Relaxed crystal structures

LaMoN2H (P4/mmm), relaxed in r2SCAN:
{"group": "P4/mmm", "cell": {"a": 4.047, "c": 3.66}, "sites": [["La", "1a", 0, 0, 0], ["Mo", "1d", 0.5, 0.5, 0.5], ["N", "2e", 0, 0.5, 0.5], ["H", "1c", 0.5, 0.5, 0]]}

LaMoN3 (R-3c), no spin, relaxed in r2SCAN:
{"group": "R-3c", "cell": {"a": 5.654, "c": 13.687}, "sites": [["La", "6a", 0, 0, 0.25], ["Mo", "6b", 0, 0, 0], ["N", "18e", 0.549, 0, 0.25]]}

La2Mo5N9 (P4/mmm), relaxed in r2SCAN:
{"group": "P4/mmm", "cell": {"a": 4.047, "c": 12.026}, "sites": [["La", "2g", 0, 0, 0.1634], ["Mo", "1c", 0.5, 0.5, 0], ["Mo", "2h", 0.5, 0.5, 0.3222], ["Mo", "2e", 0, 0.5, 0.5], ["N", "2f", 0, 0.5, 0], ["N", "2h", 0.5, 0.5, 0.1654], ["N", "4i", 0, 0.5, 0.3285], ["N", "1b", 0, 0, 0.5]]}

La2W3Mo2N9 (P4/mmm), relaxed in r2SCAN:
{"group": "P4/mmm", "cell": {"a": 4.04, "c": 12.064}, "sites": [["La", "2g", 0, 0, 0.1648], ["W", "1c", 0.5, 0.5, 0], ["W", "2h", 0.5, 0.5, 0.3238], ["Mo", "2e", 0, 0.5, 0.5], ["N", "2f", 0, 0.5, 0], ["N", "2h", 0.5, 0.5, 0.165], ["N", "4i", 0, 0.5, 0.3266], ["N", "1b", 0, 0, 0.5]]}

La2Mo5O2N7 (P4/mmm), relaxed in r2SCAN:
{"group": "P4/mmm", "cell": {"a": 4.055, "c": 11.807}, "sites": [["La", "2g", 0, 0, 0.1714], ["Mo", "1c", 0.5, 0.5, 0], ["Mo", "2h", 0.5, 0.5, 0.334], ["Mo", "2e", 0, 0.5, 0.5], ["N", "2f", 0, 0.5, 0], ["O", "2h", 0.5, 0.5, 0.1637], ["N", "4i", 0, 0.5, 0.3239], ["N", "1b", 0, 0, 0.5]]}

LaMo4N5 (P4/mmm), no spin, relaxed in r2SCAN:
{"group": "P4/mmm", "cell": {"a": 4.102, "c": 7.368}, "sites": [["La", "1a", 0, 0, 0], ["Mo", "2h", 0.5, 0.5, 0.2316], ["Mo", "2e", 0, 0.5, 0.5], ["N", "4i", 0, 0.5, 0.219], ["N", "1b", 0, 0, 0.5]]}

LaWMo3N5 (P4mm), relaxed in r2SCAN:
{"group": "P4mm", "cell": {"a": 4.097, "c": 7.398}, "sites": [["La", "1a", 0, 0, 0], ["W", "1b", 0.5, 0.5, 0.2357], ["Mo", "1b", 0.5, 0.5, 0.7726], ["Mo", "2c", 0.5, 0, 0.5052], ["N", "2c", 0.5, 0, 0.2215], ["N", "2c", 0.5, 0, 0.7837], ["N", "1a", 0, 0, 0.5055]]}

LaMo4CN4 (P4/mmm), no spin, relaxed in r2SCAN:
{"group": "P4/mmm", "cell": {"a": 4.128, "c": 7.362}, "sites": [["La", "1a", 0, 0, 0], ["Mo", "2h", 0.5, 0.5, 0.2342], ["Mo", "2e", 0, 0.5, 0.5], ["N", "4i", 0, 0.5, 0.2156], ["C", "1b", 0, 0, 0.5]]}

LaMo4C4 (I4/m), relaxed in r2SCAN:
{"group": "I4/m", "cell": {"a": 8.479, "c": 3.321}, "sites": [["La", "2a", 0, 0, 0], ["Mo", "8h", 0.1818, 0.3689, 0], ["C", "8h", 0.3992, 0.2595, 0]]}

YMo4C4 (I4/m), no spin, relaxed in r2SCAN:
{"group": "I4/m", "cell": {"a": 8.384, "c": 3.237}, "sites": [["Y", "2a", 0, 0, 0], ["Mo", "8h", 0.181, 0.3703, 0], ["C", "8h", 0.4015, 0.2684, 0]]}

LaWMo3N5 (Pmmm), relaxed in r2SCAN:
{"group": "Pmmm", "cell": {"a": 4.096, "b": 4.121, "c": 7.351}, "sites": [["La", "1a", 0, 0, 0], ["Mo", "2t", 0.5, 0.5, 0.2316], ["W", "1d", 0.5, 0, 0.5], ["Mo", "1g", 0, 0.5, 0.5], ["N", "2s", 0.5, 0, 0.2199], ["N", "2r", 0, 0.5, 0.2185], ["N", "1c", 0, 0, 0.5]]}
